Relaxed structures from a DFT study of the reaction AlH3(N(CH3)3)* → AlH3* + N(CH3)3* on Al/Ni-terminated NiAl(110) precovered with 3.2 CH2CHCH2 per nm²

They can include metastable forms and reference structures, such as a clean host or a free molecule. Learned potentials proposed many of the starting structures, and made any amorphous part.

A slab (Al32C9H15Ni32), relaxed in rev-vdW-DF2 with the first 32 atoms held:
88
Lattice="9.9787 0 0 -3.3262 9.408 0 0 0 25" pbc="T T F"
Ni 0 0 6
Al 2.495 0 6
Ni 4.989 0 6
Al 7.484 0 6
Al -0.832 2.352 6
Ni 1.663 2.352 6
Al 4.158 2.352 6
Ni 6.652 2.352 6
Ni -1.663 4.704 6
Al 0.832 4.704 6
Ni 3.326 4.704 6
Al 5.821 4.704 6
Al -2.495 7.056 6
Ni 0 7.056 6
Al 2.495 7.056 6
Ni 4.989 7.056 6
Al 0.832 1.176 8.037
Ni 3.326 1.176 8.037
Al 5.821 1.176 8.037
Ni 8.316 1.176 8.037
Ni 0 3.528 8.037
Al 2.495 3.528 8.037
Ni 4.989 3.528 8.037
Al 7.484 3.528 8.037
Al -0.832 5.88 8.037
Ni 1.663 5.88 8.037
Al 4.158 5.88 8.037
Ni 6.653 5.88 8.037
Ni -1.663 8.232 8.037
Al 0.832 8.232 8.037
Ni 3.326 8.232 8.037
Al 5.821 8.232 8.037
Ni 4.954 0.013 10.042
Ni 6.652 2.376 10.034
Ni 8.313 4.685 10.04
Al 5.815 4.767 10.047
Ni -0.035 7.071 10.004
Al 2.48 7.071 9.997
Ni 4.989 7.085 10.046
Ni -3.311 9.385 10.033
Al 2.485 0.009 10.105
Al 7.479 0.053 10.067
Al 4.118 2.346 10.101
Al 9.137 2.337 10.102
Ni 1.673 2.388 10.14
Al 0.808 4.687 10.068
Ni 3.292 4.695 10.08
Al 7.463 7.044 10.102
Ni 4.986 3.638 11.912
Ni 1.639 5.969 11.926
Ni 3.249 8.25 11.925
Al 0.821 1.156 12.017
Al 5.77 1.202 12.035
Al 7.383 3.601 12.038
Al -0.801 5.883 12.012
Al 5.704 8.315 12.045
Ni -0.103 3.536 12.144
Al 4.074 5.962 12.083
Ni -1.748 8.193 12.149
Al 0.794 8.213 12.085
Ni 3.327 1.117 12.229
Ni 8.242 1.237 12.291
Al 2.415 3.645 12.254
Ni 6.565 5.94 12.264
C -1.832 7.799 14.148
C 4.077 0.913 14.184
C 2.967 1.786 14.231
C 8.437 2.415 14.199
C -0.343 3.253 14.158
C 3.076 3.251 14.191
C 6.861 7.106 14.179
C 8.445 1.005 14.335
H 4.112 3.596 14.345
C 6.692 5.706 14.313
H 5.059 1.337 14.436
H 7.482 2.922 14.403
H 5.973 7.724 14.383
H -1.003 7.188 14.537
H 0.627 9.296 14.549
H 2.013 1.364 14.565
H 0.531 2.756 14.592
H -0.47 4.237 14.627
H 7.561 5.131 14.648
H 7.55 0.506 14.714
H 9.384 0.542 14.656
H 5.737 5.338 14.695
H -1.843 8.773 14.654
H 2.397 3.788 14.869
